Relaxed structures from a DFT study of Mo on Hf's site in HfO2 (P21/c)

They can include metastable forms, forms that only their symmetry keeps from distorting, and reference structures, such as a clean host or a free molecule. Many lattices were held, and may come from another functional. Learned potentials proposed many of the starting structures, and made any amorphous part.

A supercell with the defect (47 Hf, 1 Mo and 96 O atoms, charge -2, net moment 4 μB), relaxed in HSE06:
144
Lattice="-4.2489 10.3633 -5.2169 4.2489 10.3633 5.2169 11.0918 -5.1816 -5.2374" pbc="T T T"
O 5.977 6.628 -7.814
O 6.517 3.715 -7.675
O 6.694 9.066 -7.737
O 8.473 0.858 -7.047
O 3.315 6.014 -7.013
O 8.479 11.252 -7.038
O 8.48 6.058 -6.895
Hf 5.128 4.984 -6.791
Hf 5.094 10.133 -6.763
Hf 7.285 2.367 -6.328
Hf 2.198 7.543 -6.31
Hf 7.29 7.514 -6.342
O 9.007 -1.711 -6.029
O 9.021 3.424 -6.049
O 3.904 3.466 -6.017
O -1.195 8.624 -6.043
O 3.91 8.63 -6.033
O 9.022 8.655 -6.038
O 10.765 -3.875 -5.397
O 10.852 1.263 -5.352
O 5.733 1.254 -5.347
O 0.637 6.421 -5.339
O 5.729 6.421 -5.281
O 10.864 6.442 -5.338
O 0.621 11.622 -5.334
O 5.723 11.619 -5.346
O 10.849 11.565 -5.349
O 6.229 3.925 -5.095
O 1.111 9.108 -5.118
O 6.201 9.116 -5.118
O 8.042 1.718 -4.411
O 2.923 6.918 -4.408
O 8.014 6.944 -4.377
O 2.921 12.088 -4.421
O 8.026 12.076 -4.43
O -2.183 12.32 -4.367
Hf 4.657 2.821 -4.153
Hf 9.759 2.808 -4.161
Hf 9.751 7.981 -4.158
Mo -3.151 10.527 -4.201
Hf 9.796 -2.417 -4.113
Hf -0.446 7.982 -4.136
Hf 4.656 7.987 -4.147
Hf -0.44 13.207 -4.134
Hf 4.644 13.163 -4.148
Hf 9.745 13.172 -4.122
Hf 6.886 0.211 -3.7
Hf 11.991 0.224 -3.713
Hf 1.761 5.399 -3.69
Hf 6.868 5.405 -3.702
Hf 11.972 5.399 -3.717
Hf 1.744 10.57 -3.685
Hf 6.868 10.574 -3.709
Hf 11.985 10.566 -3.72
Hf 6.865 15.764 -3.696
O 8.598 -0.879 -3.417
O 3.486 4.331 -3.424
O 8.594 4.326 -3.437
O -1.53 9.493 -3.424
O 3.487 9.507 -3.426
O 8.587 9.496 -3.424
O 3.48 14.677 -3.427
O 8.549 14.674 -3.429
O 10.41 11.626 -2.757
O 5.319 1.334 -2.734
O 10.415 1.341 -2.742
O 0.192 6.511 -2.723
O 5.304 6.529 -2.709
O 10.406 6.504 -2.741
O 0.204 11.717 -2.718
O 5.309 11.694 -2.738
O 5.284 16.882 -2.735
O 5.788 -1.343 -2.508
O 0.677 3.849 -2.492
O 5.784 3.849 -2.502
O 10.887 3.847 -2.515
O 0.725 9.021 -2.498
O 5.787 9.027 -2.504
O 10.894 9.004 -2.513
O 0.684 14.223 -2.487
O 5.771 14.199 -2.502
O 2.54 0.902 -1.824
O 7.613 0.855 -1.807
O 7.6 6.034 -1.791
O 2.501 6.063 -1.808
O 12.718 6.057 -1.838
O 2.512 11.239 -1.813
O 7.613 11.227 -1.816
O 2.504 16.39 -1.807
Hf 4.222 -0.221 -1.534
Hf -0.903 4.955 -1.514
Hf 4.23 4.984 -1.535
Hf 9.329 4.966 -1.541
Hf 9.34 10.143 -1.548
Hf -0.973 10.165 -1.548
Hf 4.224 10.154 -1.539
Hf -0.905 15.326 -1.519
Hf 4.221 15.319 -1.53
Hf 1.351 2.395 -1.062
Hf 6.438 2.369 -1.094
Hf 11.54 2.378 -1.098
Hf 1.319 7.574 -1.087
Hf 6.44 7.56 -1.086
Hf 11.564 7.555 -1.091
Hf 1.321 12.731 -1.078
Hf 6.459 12.745 -1.088
Hf 1.314 17.907 -1.087
O 8.16 3.444 -0.828
O 3.081 3.484 -0.838
O 13.195 3.5 -0.809
O 8.159 8.634 -0.818
O 3.055 8.651 -0.807
O 3.051 13.815 -0.805
O 9.975 6.441 -0.131
O 4.871 6.451 -0.108
O 4.884 11.619 -0.125
O 0.137 19.299 0.021
O 0.236 3.949 0.109
O 5.383 3.949 0.099
O 10.441 3.93 0.104
O 0.228 9.109 0.115
O 5.362 9.115 0.102
O 10.461 9.112 0.099
O 0.254 14.263 0.12
O 5.355 14.283 0.116
O 2.062 6.936 0.804
O 7.177 6.916 0.806
O 12.27 6.913 0.798
O 2.085 12.066 0.797
O 7.188 12.089 0.794
O 2.071 17.256 0.796
Hf 3.79 7.999 1.078
Hf 8.904 7.991 1.071
Hf 3.795 13.162 1.085
Hf 6.011 5.404 1.529
Hf 6.011 10.587 1.524
O 2.67 4.408 1.779
O 2.609 9.494 1.81
O 7.734 9.5 1.793
O 2.618 14.659 1.809
O 4.455 6.54 2.498
O 4.458 11.695 2.484
O 4.935 9.043 2.701
Hf 3.343 10.135 3.691
